Relaxed point defects in MgSiAs2 (I-42d)

Each is one defect in a periodic cell, named by the atoms that it adds and removes. Nearby atoms may have rearranged, and its site needn't be the most stable one. Unless it was free, the lattice is the bulk crystal's, which may come from another functional.

One interstitial Si atom (As24Mg12Si13, charge +4), relaxed in r2SCAN:
49
Lattice="-8.8757 2.9586 -5.3439 -2.9586 8.8757 5.3439 2.9586 8.8757 -5.3439" pbc="T T T"
Mg -5.88 11.871 -10.611
Mg -5.859 8.935 -7.958
As -7.342 7.204 -6.667
As -7.408 13.155 -6.66
As -4.433 10.656 -6.647
Mg -2.941 8.949 -5.406
Si -5.93 11.895 -5.354
Si -5.912 5.943 -5.306
Mg -8.856 8.871 -5.341
Mg -8.685 14.801 -5.172
As -4.633 7.495 -4.068
As -7.151 4.474 -3.975
As -1.232 10.345 -4.028
As -7.219 10.428 -4.044
As -4.68 13.376 -4.022
As 1.331 7.462 -3.906
As -7.115 16.359 -3.931
Mg -2.951 11.863 -2.973
Si -5.991 8.913 -2.806
Si -5.91 2.985 -2.66
Mg -3.084 5.985 -2.689
Mg -8.804 5.935 -2.611
Si 0.009 8.927 -2.645
Mg -8.81 11.806 -2.573
Si -5.873 14.843 -2.647
As -4.375 4.207 -1.36
As -1.44 7.558 -1.387
As -1.498 1.634 -1.293
As -7.314 7.71 -1.31
As -10.427 10.113 -1.305
As -7.399 13.604 -1.342
As -4.408 16.095 -1.303
As -4.432 10.117 -1.189
As -1.453 13.517 -1.173
Si -2.941 11.802 -0.195
Mg -5.915 5.868 -0.088
Si -2.933 2.954 0.006
Si -2.983 8.637 -0.001
Si -8.851 8.917 0.003
Si -2.894 14.98 0.045
Mg -6.098 11.879 0.074
As -1.609 4.374 1.325
As -1.823 10.344 1.312
As -4.081 13.266 1.296
As -4.272 7.264 1.371
As -7.626 10.348 1.395
Si -2.846 5.853 2.578
Mg -5.9 8.862 2.641
Si -2.958 11.813 2.886

One interstitial Si atom (As24Mg12Si13, charge +3, atomic moments summing to 0.5 μB), relaxed in r2SCAN:
49
Lattice="-8.8757 2.9586 -5.3439 -2.9586 8.8757 5.3439 2.9586 8.8757 -5.3439" pbc="T T T"
Mg -5.876 11.861 -10.623
Mg -5.874 8.914 -7.971
Mg -5.887 14.792 -7.984
As -4.429 10.617 -6.655
As -7.409 13.119 -6.67
As -7.336 7.209 -6.631
Mg -2.954 8.918 -5.373
Si -5.917 11.873 -5.358
Si -5.903 5.927 -5.296
Mg -8.861 8.878 -5.319
Mg -8.732 14.823 -5.271
As -7.149 4.459 -3.969
As -4.642 7.463 -4.025
As -1.232 10.337 -4.035
As -7.189 10.403 -4.029
As -4.679 13.367 -4.029
As -7.146 16.337 -3.958
As 1.326 7.432 -3.946
Mg -2.945 11.859 -2.93
Si -5.906 2.97 -2.654
Si -6.001 8.871 -2.746
Si 0.011 8.899 -2.669
Si -5.888 14.834 -2.664
Mg -3.071 5.97 -2.643
Mg -8.77 11.817 -2.577
As -1.438 7.566 -1.375
As -1.494 1.663 -1.27
As -4.409 4.213 -1.328
As -7.382 7.652 -1.32
As -4.383 10.143 -1.329
As -10.366 10.165 -1.313
As -1.488 13.531 -1.31
As -7.37 13.592 -1.318
As -4.422 16.096 -1.321
Mg -5.92 5.904 -0.05
Si -2.946 11.821 -0.114
Si -2.945 2.973 0.022
Si -2.97 8.717 -0.031
Si -8.859 8.908 0.002
Mg -6.028 11.838 0.034
Si -2.903 14.938 0.003
As -1.642 4.415 1.343
As -4.252 7.339 1.355
As -1.766 10.341 1.372
As -7.613 10.35 1.378
As -4.121 13.312 1.371
Si -2.855 5.932 2.61
Mg -5.9 8.884 2.665
Si -2.945 11.828 2.893

As in place of one Mg atom (As25Mg11Si12, charge +3), relaxed in r2SCAN:
48
Lattice="-8.8757 2.9586 -5.3439 -2.9586 8.8757 5.3439 2.9586 8.8757 -5.3439" pbc="T T T"
Si -2.972 11.724 -7.964
Mg -6.012 14.843 -7.971
Mg -5.845 8.833 -7.932
As -7.425 7.168 -6.67
As -4.441 10.527 -6.583
As -7.376 13.112 -6.64
Si -5.938 5.887 -5.419
Mg -8.86 14.833 -5.367
Si -5.918 11.844 -5.312
Si -0.027 11.823 -5.263
Si -5.937 17.781 -5.256
Mg -3.019 8.785 -5.22
As -7.262 4.403 -3.976
As 1.349 7.399 -3.985
As -7.204 10.344 -4.03
As -1.273 10.323 -3.995
As -4.633 13.334 -4.02
As -7.194 16.276 -3.986
As -4.786 7.268 -3.898
Mg -8.823 11.917 -2.751
Mg -2.936 5.906 -2.68
Si -5.975 8.9 -2.663
Si 0.034 8.944 -2.653
Mg -2.97 11.841 -2.701
Si -5.902 14.798 -2.685
Mg -3.011 17.661 -2.728
As -1.469 1.633 -1.355
As -4.388 4.169 -1.375
As -1.454 7.606 -1.398
As -4.445 10.149 -1.372
As -10.376 10.225 -1.362
As -1.467 13.533 -1.379
As -7.494 7.689 -1.342
As -7.373 13.523 -1.345
As -4.47 16.068 -1.294
Mg -5.938 5.923 -0.072
Si -2.939 8.899 -0.078
Si -2.928 14.79 -0.082
Mg -0.016 5.933 -0.026
Mg -5.865 11.876 -0.017
As -0.005 17.745 -0.004
As -4.235 7.426 1.235
As -1.697 4.483 1.33
As -7.582 10.394 1.332
As -1.66 10.352 1.261
As -4.155 13.355 1.364
Si -3.047 5.95 2.605
Si -2.869 11.805 2.617

As in place of one Mg atom (As25Mg11Si12, charge +1), relaxed in r2SCAN:
48
Lattice="-8.8757 2.9586 -5.3439 -2.9586 8.8757 5.3439 2.9586 8.8757 -5.3439" pbc="T T T"
Mg -5.846 8.854 -7.987
Si -2.996 11.763 -8.028
Mg -6.007 14.799 -8.024
As -7.406 7.183 -6.706
As -4.441 10.554 -6.631
As -7.402 13.118 -6.625
Si -5.958 5.887 -5.398
Mg -2.974 8.843 -5.299
Si -5.921 11.833 -5.316
Mg -8.891 14.809 -5.299
Mg -2.974 14.793 -5.305
Si -5.852 17.679 -5.319
As -7.288 4.384 -4.023
As -4.704 7.334 -4.013
As 1.333 7.418 -3.965
As -7.195 10.334 -4.017
As -1.275 10.377 -4.018
As -4.641 13.292 -3.969
As -7.159 16.252 -3.988
Mg -2.962 5.922 -2.695
Si -5.934 8.848 -2.687
Si 0.018 8.946 -2.676
Mg -8.849 11.845 -2.696
Si -5.902 14.779 -2.659
Mg -2.957 11.822 -2.637
As -4.519 4.27 -1.398
As -7.391 7.551 -1.364
As -1.47 7.626 -1.383
As -1.578 1.817 -1.348
As -10.239 10.073 -1.329
As -4.453 10.11 -1.339
As -7.392 13.515 -1.332
As -1.452 13.544 -1.337
As -4.435 16.078 -1.329
Si -3.049 3.05 -0.007
Mg -0.005 5.931 -0.038
Si -2.951 8.873 -0.013
Mg -5.893 11.844 -0.004
Si -2.924 14.824 -0.041
As -1.709 4.472 1.304
As -4.213 7.413 1.349
As -7.594 10.352 1.32
As -4.193 13.362 1.317
As -1.704 10.348 1.352
Si -2.966 11.854 2.645
Si -2.95 5.932 2.667
Mg -5.919 8.89 2.672
As -2.964 8.85 5.2

Mg in place of one As atom (As23Mg13Si12, charge +1), loosely relaxed in r2SCAN:
48
Lattice="-8.8757 2.9586 -5.3439 -2.9586 8.8757 5.3439 2.9586 8.8757 -5.3439" pbc="T T T"
Mg -5.821 8.974 -8.042
Si -3.185 11.937 -7.723
As -7.453 7.374 -6.834
As -7.235 13.054 -6.713
As -4.393 10.432 -6.424
Si -6.163 6.019 -5.425
Mg -8.747 14.79 -5.428
Si 0.039 11.838 -5.265
Si -5.85 17.703 -5.306
Mg -2.908 8.747 -5.157
Si -5.899 11.762 -5.244
Mg -2.891 14.8 -5.173
Mg -6.672 3.502 -4.92
As -4.762 7.309 -3.988
As 1.293 7.405 -4.032
As -7.163 16.286 -4.002
As -7.21 10.317 -3.949
As -1.226 10.353 -3.948
As -4.634 13.283 -3.927
Mg -8.467 5.611 -2.812
Mg -8.804 11.954 -2.804
Mg -3.016 5.894 -2.674
Si 0.057 8.885 -2.66
Si -5.884 14.828 -2.672
Si -5.91 8.841 -2.641
Mg -2.93 11.823 -2.601
As -1.503 7.635 -1.362
As -4.382 16.122 -1.357
As -1.434 1.789 -1.346
As -7.329 7.533 -1.3
As -4.476 10.141 -1.284
As -10.17 10.173 -1.343
As -1.408 13.56 -1.314
As -7.476 13.671 -1.339
As -4.413 4.228 -1.231
Mg -0.698 17.14 -0.899
Mg -5.996 11.907 -0.086
Mg -0.045 5.952 -0.002
Si -2.931 8.925 0.012
Si -2.952 14.809 -0.005
As -1.664 10.448 1.281
As -7.76 10.544 1.335
As -4.286 13.341 1.252
As -1.535 4.337 1.424
As -4.126 7.47 1.495
Mg -6.024 9.088 2.594
Si -2.964 11.932 2.59
Si -2.834 5.878 2.688

Mg in place of one As atom (As23Mg13Si12, charge +3), loosely relaxed in r2SCAN:
48
Lattice="-8.8757 2.9586 -5.3439 -2.9586 8.8757 5.3439 2.9586 8.8757 -5.3439" pbc="T T T"
Mg -5.876 11.81 -10.491
Mg -5.839 8.785 -8.226
Si -3.035 11.73 -7.984
Mg -6.554 15.314 -7.256
As -7.533 7.244 -6.829
As -7.39 12.964 -6.752
As -4.48 10.413 -6.689
Si -5.805 6.206 -5.786
Mg -2.843 8.835 -5.392
Si -5.931 11.737 -5.39
Si 0.064 11.836 -5.275
Mg -2.859 14.716 -5.16
As -7.12 16.127 -4.227
As -4.678 7.327 -4.071
As -4.633 13.186 -4.063
As 1.213 7.309 -4.02
As -7.228 10.321 -4.049
As -1.236 10.336 -4.027
Mg -6.506 5.464 -3.094
Si -5.899 8.912 -2.766
Si -5.856 14.724 -2.803
Mg -2.941 5.789 -2.709
Si -0.045 8.797 -2.716
Mg -8.932 11.778 -2.738
Mg -2.923 11.792 -2.684
Mg -2.936 17.804 -2.556
As -7.45 13.526 -1.501
As -1.581 7.581 -1.411
As -4.462 10.14 -1.386
As -1.448 13.503 -1.367
As -4.439 15.983 -1.403
As -4.469 4.141 -1.322
As -7.215 7.555 -1.344
As -10.315 10.161 -1.257
As -1.376 1.699 -1.212
Mg -0.059 5.982 -0.06
Si -3.032 8.843 -0.052
Mg -5.996 11.827 -0.103
Si -2.975 14.71 -0.063
Si -8.804 8.865 -0.014
Mg -0.111 11.668 -0.048
As -4.273 13.23 1.24
As -1.743 10.266 1.298
As -7.585 10.356 1.347
As -1.685 4.532 1.358
As -4.263 7.464 1.399
Si -3.011 11.755 2.564
Si -2.984 6.001 2.702

Mg in place of one As atom (As23Mg13Si12, charge +5), loosely relaxed in r2SCAN:
48
Lattice="-8.8757 2.9586 -5.3439 -2.9586 8.8757 5.3439 2.9586 8.8757 -5.3439" pbc="T T T"
Mg -5.853 8.774 -8.056
Mg -6.187 15.042 -7.739
Si -2.653 11.427 -7.487
As -7.598 7.191 -6.747
As -7.338 13.04 -6.663
As -4.487 10.477 -6.605
Si -5.823 6.246 -5.744
Mg -8.848 14.764 -5.37
Si -5.884 11.855 -5.263
Si 0.073 11.899 -5.199
Mg -2.991 14.837 -5.214
Mg -2.923 8.815 -5.11
As -7.173 10.292 -4.117
As -7.119 16.229 -4.055
As -4.773 7.218 -3.963
As -1.174 10.374 -3.953
As -4.569 13.247 -3.907
As 1.184 7.258 -3.829
Mg -8.925 11.8 -3.027
Mg -2.93 5.816 -2.702
Si -5.962 8.871 -2.734
Si -5.767 14.853 -2.733
Si -0.012 8.859 -2.609
Mg -2.803 11.845 -2.576
Mg -2.959 17.818 -2.545
As -7.498 13.57 -1.593
As -4.448 10.12 -1.478
As -1.599 7.633 -1.401
As -1.465 1.786 -1.258
As -7.351 7.637 -1.299
As -10.252 10.289 -1.257
As -1.391 13.62 -1.259
As -4.432 4.257 -1.175
As -4.456 16.087 -1.249
Mg -5.822 11.906 -0.265
Mg -0.46 17.475 -0.151
Mg -0.075 6.034 -0.105
Si -3.058 8.886 -0.067
Si -8.838 8.876 0.031
Si -2.981 14.764 0.032
Mg -9.025 12.268 0.113
As -1.755 10.359 1.19
As -7.563 10.474 1.32
As -4.287 13.253 1.256
As -1.67 4.626 1.378
As -4.288 7.503 1.388
Si -3.02 11.759 2.536
Si -3.009 6.064 2.7

Mg in place of one As atom (As23Mg13Si12, charge -1), loosely relaxed in r2SCAN:
48
Lattice="-8.8757 2.9586 -5.3439 -2.9586 8.8757 5.3439 2.9586 8.8757 -5.3439" pbc="T T T"
Mg -5.852 8.959 -8.103
Si -3.187 11.977 -7.661
As -7.412 7.365 -6.784
As -7.239 13.037 -6.758
As -4.445 10.421 -6.457
Si -6.023 6.117 -5.317
Mg 2.687 8.961 -5.334
Si -5.949 11.755 -5.259
Mg -2.857 8.809 -5.236
Mg -6.477 3.639 -4.811
As 1.216 7.345 -4.056
As -7.206 16.255 -4.074
As -1.191 10.326 -3.967
As -4.642 13.283 -4.005
As -4.62 7.451 -3.932
As -7.245 10.348 -3.897
Mg -8.341 5.266 -3.082
Si 0.045 8.822 -2.652
Mg -2.953 11.798 -2.679
Mg -8.903 11.914 -2.677
Si -5.918 14.8 -2.734
Mg -2.997 5.893 -2.613
Si -5.917 8.874 -2.614
As -1.517 1.745 -1.51
As -7.432 7.531 -1.42
As -1.476 13.537 -1.389
As -4.424 16.106 -1.437
As -1.48 7.618 -1.301
As -10.427 10.22 -1.287
As -4.479 10.174 -1.26
As -7.448 13.676 -1.307
As -4.378 4.169 -1.198
Mg 0.079 11.812 -0.176
Si -8.914 8.867 -0.063
Si -2.993 14.801 -0.081
Mg -5.913 5.922 -0.006
Si -2.949 8.908 0.012
Mg -6.005 11.884 0.017
Si -2.853 2.937 0.059
Mg -0.044 5.898 0.077
As -4.176 7.378 1.311
As -1.655 10.435 1.276
As -7.825 10.492 1.348
As -4.272 13.348 1.275
As -1.513 4.266 1.493
Mg -5.943 8.947 2.501
Si -2.88 5.873 2.633
Si -2.938 11.926 2.607

Mg in place of one As atom (As23Mg13Si12, charge -3), loosely relaxed in r2SCAN:
48
Lattice="-8.8757 2.9586 -5.3439 -2.9586 8.8757 5.3439 2.9586 8.8757 -5.3439" pbc="T T T"
Mg -5.77 12.037 -10.096
Mg -5.897 8.734 -7.995
Si -3.47 11.915 -8.002
As -7.238 13.033 -6.823
As -7.512 7.235 -6.686
As -4.46 10.34 -6.547
Mg -8.749 14.801 -5.504
Si -5.898 11.72 -5.358
Mg -3.02 8.631 -5.231
Si -6.908 5.978 -4.742
As -4.507 13.275 -4.21
As -1.208 10.24 -4.075
As -7.107 16.236 -4.054
As -4.918 7.245 -3.981
As 1.291 7.307 -4.001
As -7.239 10.335 -3.999
Mg -8.681 6.037 -2.785
Mg -2.849 11.831 -2.792
Mg -8.814 11.963 -2.773
Si -5.766 14.683 -2.811
Mg -3.106 5.838 -2.668
Si 0.024 8.792 -2.697
Si -5.916 8.882 -2.662
As -4.428 3.994 -1.402
As -1.535 7.593 -1.367
As -4.397 10.199 -1.406
As -1.442 13.57 -1.374
As -7.331 13.71 -1.438
As -4.39 16.034 -1.398
As -1.298 1.575 -1.234
As -7.366 7.703 -1.228
As -10.374 10.399 -1.147
Mg -5.753 5.874 -0.198
Mg -5.913 11.893 -0.172
Si -2.863 2.932 -0.028
Mg -0.096 5.882 0.026
Si -2.959 8.926 -0.042
Si -8.869 8.986 0.048
Si -2.958 14.756 -0.016
Mg -8.903 12.512 0.188
As -1.661 10.443 1.226
As -4.247 7.456 1.292
As -4.289 13.3 1.305
As -7.695 10.499 1.446
As -1.734 4.479 1.476
Si -2.919 6.058 2.697
Mg -5.879 8.968 2.7
Si -2.977 11.846 2.667

Mg in place of one As atom (As23Mg13Si12, charge +2, atomic moments summing to 0.5 μB), loosely relaxed in r2SCAN:
48
Lattice="-8.8757 2.9586 -5.3439 -2.9586 8.8757 5.3439 2.9586 8.8757 -5.3439" pbc="T T T"
Mg -5.848 8.849 -8.297
Si -3.025 11.713 -7.931
Mg -6.557 15.322 -7.182
As -7.459 7.314 -6.949
As -4.472 10.378 -6.664
As -7.385 12.956 -6.734
Si -6.022 6.025 -5.663
Si -5.931 11.708 -5.372
Mg -2.876 8.782 -5.344
Si 0.068 11.824 -5.256
Mg -8.751 3.038 -5.193
Mg -2.854 14.688 -5.159
As -7.118 16.146 -4.238
As -4.712 7.299 -4.099
As 1.239 7.404 -4.106
As -7.235 10.288 -4.043
As -1.257 10.338 -4.011
As -4.658 13.19 -4.047
Mg -6.563 5.398 -3.118
Si -5.881 8.87 -2.774
Si -5.904 14.723 -2.78
Mg -2.979 5.821 -2.735
Si -0.039 8.803 -2.722
Mg -8.903 11.796 -2.75
Mg -2.943 11.799 -2.669
Mg -2.904 17.806 -2.56
As -7.471 13.534 -1.466
As -1.557 7.564 -1.406
As -4.466 10.122 -1.38
As -1.445 13.513 -1.37
As -4.442 16.006 -1.43
As -4.433 4.134 -1.311
As -7.203 7.538 -1.335
As -10.287 10.169 -1.256
As -1.364 1.732 -1.232
Mg -0.026 5.911 -0.096
Si -3.013 8.84 -0.054
Mg -6.003 11.837 -0.121
Si -2.967 14.755 -0.083
Si -8.774 8.866 -0.013
Mg -0.126 11.671 -0.029
As -4.28 13.276 1.203
As -1.766 10.282 1.321
As -1.658 4.502 1.385
As -4.239 7.444 1.392
As -7.572 10.359 1.363
Si -3.015 11.839 2.565
Si -2.953 5.995 2.706

Mg in place of one As atom (As23Mg13Si12, charge +4, atomic moments summing to 0.4 μB), relaxed in r2SCAN:
48
Lattice="-8.8757 2.9586 -5.3439 -2.9586 8.8757 5.3439 2.9586 8.8757 -5.3439" pbc="T T T"
Mg -5.856 8.792 -8.064
Mg -6.114 14.973 -7.841
Si -2.711 11.486 -7.592
As -7.529 7.232 -6.781
As -7.344 13.058 -6.679
As -4.493 10.491 -6.62
Si -5.943 6.098 -5.576
Mg -8.852 14.775 -5.37
Si -5.897 11.853 -5.276
Si -5.88 17.717 -5.325
Mg -2.917 8.83 -5.173
Si 0.059 11.892 -5.232
Mg -2.978 14.821 -5.237
As -7.182 10.307 -4.095
As -4.744 7.291 -3.998
As -1.199 10.383 -3.968
As -7.132 16.228 -4.042
As 1.192 7.29 -3.859
As -4.588 13.258 -3.924
Mg -8.894 11.834 -2.95
Mg -2.954 5.863 -2.719
Si -5.942 8.878 -2.727
Si -5.815 14.826 -2.709
Si -0.017 8.87 -2.625
Mg -2.84 11.846 -2.587
Mg -2.937 17.786 -2.56
As -7.491 13.574 -1.512
As -1.58 7.638 -1.39
As -4.452 10.132 -1.435
As -1.468 1.784 -1.283
As -7.351 7.616 -1.327
As -10.244 10.266 -1.258
As -1.407 13.608 -1.271
As -4.451 16.077 -1.274
As -4.433 4.255 -1.227
Mg -5.85 11.905 -0.221
Mg -0.058 6.006 -0.108
Mg -0.413 17.515 -0.148
Si -3.034 8.897 -0.048
Si -2.98 14.771 0.028
Mg -9.081 12.281 0.27
As -1.742 10.37 1.229
As -7.537 10.406 1.31
As -4.286 13.274 1.27
As -1.671 4.595 1.363
As -4.26 7.476 1.377
Si -3.001 11.803 2.568
Si -2.986 6.044 2.712

Mg in place of one As atom (As23Mg13Si12, charge -2, atomic moments summing to 0.4 μB), loosely relaxed in r2SCAN:
48
Lattice="-8.8757 2.9586 -5.3439 -2.9586 8.8757 5.3439 2.9586 8.8757 -5.3439" pbc="T T T"
Mg -5.848 8.906 -8.087
Si -3.231 11.995 -7.698
As -7.463 7.374 -6.762
As -7.181 13.053 -6.825
As -4.44 10.411 -6.474
Mg -8.756 14.766 -5.55
Si -5.943 17.734 -5.368
Mg -2.866 8.778 -5.255
Mg 2.754 8.931 -5.3
Si -5.935 11.761 -5.285
Si -6.306 6.136 -5.095
As -4.599 13.287 -4.068
As -7.186 16.22 -4.056
As 1.232 7.326 -4.048
As -1.194 10.311 -3.993
As -4.676 7.467 -3.945
As -7.258 10.394 -3.893
Mg -8.166 5.298 -3.14
Si 0.062 8.829 -2.667
Mg -2.95 11.797 -2.707
Si -5.895 14.74 -2.714
Mg -3.012 5.928 -2.643
Si -5.926 8.91 -2.61
Mg -8.913 11.963 -2.641
As -1.472 1.717 -1.472
As -7.439 7.56 -1.421
As -1.478 13.524 -1.388
As -4.404 16.082 -1.436
As -1.481 7.643 -1.305
As -10.423 10.206 -1.289
As -4.489 10.211 -1.255
As -4.365 4.158 -1.249
As -7.563 13.76 -1.211
Mg -5.889 5.932 -0.065
Si -2.99 14.781 -0.068
Si -2.848 2.937 0.04
Si -2.955 8.933 0.008
Mg -6.068 11.912 0.004
Mg -0.066 5.915 0.106
Mg -9.324 12.407 0.429
As -4.18 7.386 1.298
As -1.647 10.455 1.261
As -4.295 13.34 1.273
As -7.793 10.44 1.422
As -1.534 4.267 1.505
Mg -5.915 8.923 2.538
Si -2.894 5.861 2.615
Si -2.949 11.929 2.609

Mg in place of one Si atom (As24Mg13Si11, charge -2), relaxed in r2SCAN:
48
Lattice="-8.8757 2.9586 -5.3439 -2.9586 8.8757 5.3439 2.9586 8.8757 -5.3439" pbc="T T T"
Mg -5.931 11.825 -10.628
Mg -5.873 8.886 -8.091
Mg -5.975 14.758 -8.036
As -4.365 10.539 -6.874
As -7.545 13.192 -6.756
As -7.4 7.204 -6.716
Si -5.923 5.922 -5.378
Mg -3.069 8.947 -5.396
Mg -5.92 11.838 -5.359
Si -0.042 11.855 -5.351
Mg -8.873 8.894 -5.339
Mg -8.864 14.787 -5.31
Si -5.874 17.702 -5.344
Mg -2.948 14.701 -5.236
As -1.381 10.401 -4.065
As -7.152 4.431 -4.031
As -4.669 7.392 -4.027
As -7.128 16.238 -4.005
As 1.213 7.445 -3.949
As -7.245 10.223 -3.913
As -4.57 13.344 -3.83
Si -5.857 2.89 -2.765
Mg -2.96 5.924 -2.711
Si -5.996 8.784 -2.652
Si -0.088 8.988 -2.695
Mg -8.853 11.761 -2.651
Mg -2.972 17.764 -2.651
Mg -2.934 11.871 -2.566
Si -5.823 14.827 -2.639
Si 0.015 14.783 -2.636
As -4.437 4.225 -1.39
As -1.492 7.618 -1.351
As -4.425 10.049 -1.364
As -7.399 13.57 -1.386
As -1.482 1.705 -1.306
As -7.387 7.478 -1.276
As -10.356 10.122 -1.266
As -1.448 13.565 -1.233
As -4.458 16.131 -1.233
Mg -5.869 11.848 -0.163
Si -2.973 8.836 0.021
Si -2.962 14.846 0.032
As -7.5 10.361 1.215
As -1.707 4.463 1.304
As -4.233 13.294 1.299
As -4.232 7.377 1.389
As -1.689 10.319 1.361
Si -2.964 11.821 2.66

Mg in place of one Si atom (As24Mg13Si11, charge -1, atomic moments summing to 0.5 μB), relaxed in r2SCAN:
48
Lattice="-8.8757 2.9586 -5.3439 -2.9586 8.8757 5.3439 2.9586 8.8757 -5.3439" pbc="T T T"
Mg -5.928 11.825 -10.641
Mg -5.915 8.864 -8.1
As -4.371 10.538 -6.911
As -7.539 13.211 -6.824
As -7.404 7.198 -6.707
Si -5.914 5.927 -5.379
Mg -3.073 8.948 -5.381
Si -0.036 11.848 -5.359
Mg -8.88 8.874 -5.332
Mg -5.919 11.825 -5.335
Mg -8.875 14.771 -5.277
Mg -2.925 14.721 -5.244
As -7.138 4.42 -4.053
As -1.381 10.421 -4.051
As -4.669 7.4 -4.027
As 1.214 7.443 -3.968
As -7.118 16.236 -4.002
As -7.269 10.228 -3.91
As -4.584 13.384 -3.858
Si -5.837 2.901 -2.782
Mg -8.867 5.891 -2.726
Mg -2.964 5.921 -2.715
Si -5.988 8.797 -2.654
Si -0.105 8.947 -2.708
Mg -2.957 17.755 -2.651
Mg -8.863 11.765 -2.63
Mg -2.958 11.874 -2.572
Si -5.831 14.84 -2.609
Si 0.012 14.779 -2.623
As -4.439 4.228 -1.383
As -4.431 10.062 -1.362
As -7.395 13.57 -1.377
As -1.48 1.695 -1.306
As -7.381 7.494 -1.281
As -1.498 7.605 -1.341
As -10.358 10.111 -1.257
As -1.463 13.552 -1.239
As -4.451 16.145 -1.227
Mg -5.869 11.854 -0.143
Si -8.828 8.833 0.004
Si -2.969 8.845 0.02
Si -2.971 14.839 0.035
As -7.487 10.349 1.224
As -1.72 4.45 1.321
As -4.23 13.294 1.309
As -4.217 7.377 1.384
As -1.694 10.314 1.377
Si -2.968 11.822 2.668

Si in place of one Mg atom (As48Mg23Si25, charge +2), relaxed in r2SCAN:
96
Lattice="-5.9171 5.9171 -10.6879 -8.8757 -8.8757 -5.3439 -8.8757 8.8757 5.3439" pbc="T T T"
As -13.254 -1.579 -14.708
Mg -14.837 0.012 -13.267
As -13.305 1.671 -11.969
As -19.326 1.765 -12.01
As -13.348 -4.258 -11.947
Si -14.809 2.933 -10.653
Si -8.821 2.979 -10.74
Mg -17.74 5.911 -10.653
Si -5.919 5.902 -10.672
Mg -11.806 0.028 -10.599
Mg -11.85 5.885 -10.645
As -7.468 4.512 -9.371
As -10.157 -4.506 -9.306
As -13.511 -1.493 -9.3
As -16.075 1.457 -9.333
As -10.059 1.561 -9.321
As -19.459 4.444 -9.304
As -13.544 4.412 -9.322
As -16.059 7.401 -9.319
As -10.146 7.367 -9.295
Mg -11.814 -2.977 -7.981
Si -14.798 -0.014 -7.997
Si -8.858 0.007 -8
Mg -17.752 2.934 -7.99
Mg -11.827 2.964 -7.997
Si -20.771 5.846 -7.963
Si -14.803 5.903 -7.999
Si -8.825 5.961 -7.964
Mg -17.78 8.819 -7.979
Mg -11.864 8.872 -7.982
Mg -5.883 2.909 -7.948
As -16.26 -1.291 -6.665
As -10.353 -1.252 -6.678
As -13.304 1.256 -6.684
As -16.292 4.642 -6.667
As -10.292 4.621 -6.675
As -13.303 7.142 -6.67
As -16.261 10.548 -6.699
As -10.269 -7.329 -6.613
As -7.398 1.249 -6.635
As -19.297 7.156 -6.642
As -7.401 7.2 -6.583
Mg -14.778 2.956 -5.365
Mg -14.796 8.831 -5.35
Mg -8.891 -2.956 -5.335
Si -11.835 0 -5.33
Si -5.916 -0.034 -5.316
Mg -8.861 2.938 -5.27
Si -17.787 5.872 -5.321
Si -11.8 5.894 -5.345
Si -5.922 5.909 -5.266
Mg -8.943 8.92 -5.319
Si -11.888 11.874 -5.253
As -16.472 1.443 -4.052
As -10.562 -4.441 -3.955
As -13.109 -1.508 -4.028
As -7.197 -1.502 -3.978
As -10.569 1.452 -3.966
As -4.653 1.451 -3.984
As -13.081 4.418 -4.02
As -16.519 7.381 -4.014
As -10.57 7.382 -3.997
As -13.127 10.325 -3.992
As -7.166 4.422 -3.928
Si -5.943 -2.998 -2.655
Mg -2.985 -0.064 -2.69
Mg -14.765 0.02 -2.717
Si -17.692 2.894 -2.678
Si -11.836 2.946 -2.66
Mg -14.793 5.902 -2.714
Si -11.848 8.838 -2.657
Si -11.86 -2.944 -2.644
Mg -8.87 -0.009 -2.618
Si -5.9 2.918 -2.625
Mg -8.891 5.909 -2.639
As -10.363 -1.714 -1.304
As -4.451 -1.715 -1.329
As -13.314 1.66 -1.324
As -7.391 1.695 -1.268
As -4.34 4.123 -1.321
As -16.29 4.214 -1.347
As -10.372 4.207 -1.309
As -13.338 7.575 -1.327
As -10.366 10.111 -1.34
Si -14.856 2.895 -0.054
Si -8.882 2.978 0.046
Mg -11.917 5.831 0.016
Mg -5.877 5.861 -0.036
Si -8.887 8.84 -0.016
Mg -11.836 11.787 0.021
Si -2.919 2.896 0.107
As -10.198 7.373 1.284
As -13.62 4.315 1.377
As -7.6 4.476 1.375
Si -8.942 5.955 2.656
As -7.489 7.309 4.056
